Relaxed structures: amorphous Nb50La27Hf23 oxide

A learned potential made each cell by melting and quenching, and DFT then relaxed it at 0 K.

A cell of the glass, with its volume free (Hf7La8Nb16O66), relaxed in r2SCAN+rVV10:
97
Lattice="11.228 0 0 0 11.228 0 0 0 11.228" pbc="T T T"
Nb 5.398 6.179 0.015
Hf 2.819 3.16 0.058
O 9.777 8.764 0.13
Hf 9.981 10.79 0.078
O 7.017 5.499 0.65
O 7.953 10.85 0.692
O 1.569 1.624 0.844
O 8.776 3.615 1.043
Nb 6.59 9.473 1.013
O 9.862 1.337 1.082
O 1.669 4.458 1.055
O 0.714 7.491 1.254
Hf 7.937 1.676 1.457
O 4.388 6.105 1.488
O 3.023 10.644 1.643
O 3.914 2.882 1.766
O 0.009 10.385 1.774
La 11.063 3.432 1.924
O 7.68 8.391 1.919
Nb 1.362 0.351 2.183
O 9.568 5.987 2.225
Nb 8.065 4.988 2.304
O 6.726 3.192 2.371
O 5.481 10.08 2.378
La 2.237 6.309 2.492
La 10.07 8.349 2.664
O 7.549 0.731 3.207
Nb 5.018 3.126 3.168
O 0.552 1.698 3.28
O 3.435 8.342 3.399
Nb 3.834 10.043 3.459
O 6.893 5.757 3.588
O 9.07 3.912 3.783
O 2.105 10.916 3.92
O 0.798 4.817 3.958
O 0.684 7.448 4.037
O 4.686 1.642 4.136
O 4.387 4.699 4.102
O 9.82 10.4 4.123
Nb 8.151 11.028 4.689
O 7.208 9.495 4.841
O 6.779 3.307 5.126
Nb 5.755 5.629 5.188
Nb 0.151 6.079 5.158
La 0.195 0.576 5.276
O 9.678 7.227 5.293
O 4.323 10.346 5.348
O 9.235 1.716 5.447
Nb 8.578 3.503 5.576
O 5.322 7.272 5.668
O 7.517 5.461 6.208
O 7.195 0.465 6.337
O 10.017 4.86 6.307
O 2.543 1.42 6.391
La 5.124 2.072 6.471
O 1.158 10.084 6.583
O 5.135 4.592 6.712
O 1.104 6.464 6.704
Nb 8.717 6.749 6.847
La 6.017 9.437 6.88
Hf 2.997 10.713 6.905
O 9.626 10.655 6.889
O 0.892 3.834 7.35
O 7.791 8.138 7.502
O 11.165 1.358 7.572
O 8.468 2.845 7.595
Nb 8.744 0.904 7.709
O 3.511 8.94 7.783
O 4.729 0.242 8.033
Nb 1.651 2.239 8.036
O 3.463 3.12 8.112
Hf 2.096 7.567 8.198
O 3.387 6.045 8.324
Hf 0.1 10.495 8.358
Nb 4.541 4.641 8.547
Nb 10.973 4.914 8.454
O 9.326 6.029 8.5
O 0.199 8.478 8.494
O 1.995 0.181 8.671
O 7.321 0.422 8.798
O 5.9 2.879 8.768
O 6.092 5.601 9.341
O 9.753 0.221 9.385
O 0.685 6.158 9.498
O 10.201 3.819 9.633
Nb 5.675 1.107 9.758
O 1.496 2.814 9.782
La 7.829 3.977 9.839
O 2.333 8.147 10.144
O 0.552 10.142 10.428
O 3.985 1.55 10.463
La 3.148 10.32 10.51
O 4.13 4.604 10.555
Hf 0.298 8.004 10.631
O 5.555 10.65 10.702
O 6.879 2.009 11.015
O 5.677 8.053 11.158

A cell of the glass, with its volume free (Hf7La9Nb15O65), relaxed in r2SCAN+rVV10:
96
Lattice="11.2229 0 0 0 11.2229 0 0 0 11.2229" pbc="T T T"
O 2.866 6.644 0.137
Nb 7.885 4.688 0.32
Nb 0.104 8.334 0.278
Hf 2.228 2.598 0.47
O 1.045 4.302 0.523
O 6.355 5.796 0.551
La 7.378 8.166 0.674
O 0.575 1.437 1.095
La 4.65 11.164 1.095
O 3.521 4.279 1.157
O 4.944 8.774 1.213
Nb 1.973 5.696 1.369
O 0.476 6.961 1.592
O 0.175 9.784 1.849
O 9.35 1.161 1.96
O 3.35 1.932 2.079
O 8.344 4.461 2.062
O 6.371 1.029 2.236
O 9.128 7.527 2.422
Nb 11.135 0.282 2.514
O 7.749 9.831 2.665
O 3.03 7.058 2.854
Nb 4.603 8.074 2.921
Nb 7.889 0.482 3.038
O 6.216 7.199 2.958
Nb 3.671 3.546 3.12
O 2.09 4.72 3.25
O 4.288 9.955 3.458
O 5.393 3.996 3.567
Nb 9.298 8.828 3.651
O 1.094 0.774 3.754
O 9.734 10.82 3.931
La 7.609 5.617 3.961
O 11.035 8.549 4.526
La 1.248 6.492 4.643
O 7.478 0.994 4.811
O 3.355 2.773 4.772
O 8.281 8.069 4.973
O 10.311 5.163 5.07
O 4.59 8.034 5.083
Nb 3.856 9.854 5.422
O 2.026 9.724 5.497
O 4.193 0.421 5.644
La 5.621 2.408 5.599
O 7.288 4.191 5.694
La 1.829 1.227 5.928
O 9.999 2.339 5.878
O 6.544 6.659 6.253
Nb 0.13 9.211 6.396
Nb 10.404 3.998 6.482
O 2.748 6.556 6.523
O 1.092 3.414 6.623
O 0.214 7.203 6.639
La 8.919 0.423 6.722
O 11.222 11.089 6.653
Hf 7.784 8.113 7.014
O 9.595 9.168 7.022
Hf 4.651 7.214 7.069
O 7.199 10.067 7.166
O 4.278 9.369 7.283
Hf 7.06 4.966 7.531
O 3.188 2.41 7.671
O 6.442 2.954 7.719
O 9.088 4.213 7.862
O 5.093 5.449 7.961
O 1.23 8.953 8.009
O 8.489 6.594 8.108
O 0.232 5.04 8.161
Hf 1.49 6.811 8.161
O 2.525 0.017 8.296
O 5.461 0.763 8.319
O 6.18 8.009 8.435
Nb 1.803 3.61 8.491
Hf 6.002 9.995 8.811
O 3.32 7.705 8.903
O 8.367 1.261 9.005
O 2.522 5.248 8.996
Nb 3.781 1.252 9.196
Nb 2.692 9.507 9.201
Hf 9.839 5.719 9.354
Nb 6.819 2.261 9.49
O 0.774 2.539 9.584
O 6.868 4.313 9.648
O 0.126 7.094 9.872
O 4.275 10.271 9.94
O 3.284 3.109 9.952
La 4.556 5.345 10.298
O 6.889 10.013 10.53
O 5.328 1.683 10.562
O 9.663 4.148 10.552
O 1.545 9.371 10.682
La 9.926 1.93 10.831
O 2.855 0.829 10.878
O 8.7 6.388 10.908
O 7.708 2.646 11.216
O 9.71 8.964 11.179

A cell of the glass, with its volume free (Hf8La9Nb15O67), relaxed in r2SCAN+rVV10:
99
Lattice="11.0849 0 0 0 11.0849 0 0 0 11.0849" pbc="T T T"
O 5.461 1.909 0.047
O 5.728 5.877 0.129
O 1.248 6.148 0.089
O 3.897 10.918 0.082
O 7.257 3.699 0.183
O 1.377 9.224 0.333
O 10.721 0.013 0.353
O 9.257 5.629 0.441
O 9.597 2.596 0.541
Hf 2.009 4.423 0.525
O 3.978 3.878 0.872
O 3.688 8.205 0.92
O 7.853 10.739 1.466
La 3.547 1.533 1.56
Hf 11.072 1.604 1.552
O 10.202 8.48 1.561
O 7.55 7.086 1.653
La 7.64 1.982 1.802
O 0.757 3.572 1.96
La 1.393 7.631 2.083
Nb 8.269 9.149 2.137
O 2.493 5.46 2.342
Nb 8.962 5.841 2.347
La 5.07 7.104 2.42
O 1.527 0.903 2.658
O 4.308 10.857 2.846
O 8.125 4.379 2.858
O 5.567 2.517 3.047
O 9.696 1.442 3.098
O 6.599 8.895 3.087
O 10.798 5.733 3.161
Nb 1.296 4.531 3.663
O 9.099 9.939 3.736
O 2.949 3.251 3.802
O 3.181 7.889 3.773
O 8.952 7.144 3.916
O 7.174 0.592 4.181
Nb 5.329 0.092 4.309
O 0.519 8.289 4.346
Nb 4.686 3.372 4.411
O 5.026 5.24 4.379
Nb 9.119 0.542 4.813
O 0.618 3.245 4.839
La 1.891 1.081 4.899
O 1.422 5.942 4.926
Nb 10.571 6.913 5.092
O 4.297 1.437 5.174
La 7.457 8.862 5.361
O 5.205 9.783 5.403
Nb 2.458 8.117 5.503
O 10.833 0.785 5.665
O 2.176 9.895 5.862
O 8.316 2.138 5.986
O 6.9 6.805 6.022
O 8.833 10.51 6.308
O 5.021 3.477 6.369
O 9.96 5.4 6.375
O 9.489 7.866 6.382
Hf 5.239 5.648 6.529
O 4.076 7.58 6.47
O 1.014 7.611 6.758
O 7.141 4.535 6.887
La 10.551 3.067 6.964
O 3.27 5.215 7.158
Nb 7.093 2.696 7.341
Hf 8.306 6.226 7.365
La 10.928 9.76 7.378
O 1.855 2.374 7.453
O 6.627 9.361 7.681
O 5.903 1.32 7.919
Hf 3.504 3.47 8.037
O 5.732 6.432 8.294
Hf 4.964 8.248 8.268
O 10.869 1.315 8.553
O 8.373 2.772 8.649
La 1.344 6.266 8.792
O 8.346 7.676 8.78
O 5.404 3.718 8.942
O 4.349 10.108 8.992
O 10.81 4.317 9.083
O 3.497 1.708 9.221
O 8.035 5.325 9.249
O 9.443 10.191 9.224
O 1.704 10.617 9.179
Nb 1.458 1.338 9.262
O 3.174 7.893 9.264
Nb 7.65 9.546 9.258
O 0.049 8.295 9.418
Nb 5.116 0.674 9.616
O 2.654 4.344 9.63
O 6.854 11.063 10.044
O 6.171 8.359 10.059
Hf 9.217 3.962 10.206
Hf 7.502 6.812 10.548
Nb 3.073 9.285 10.606
Nb 5.501 4.026 10.783
Nb 10.459 9.337 10.835
O 8.486 8.724 11.025
O 1.483 2.156 11.062
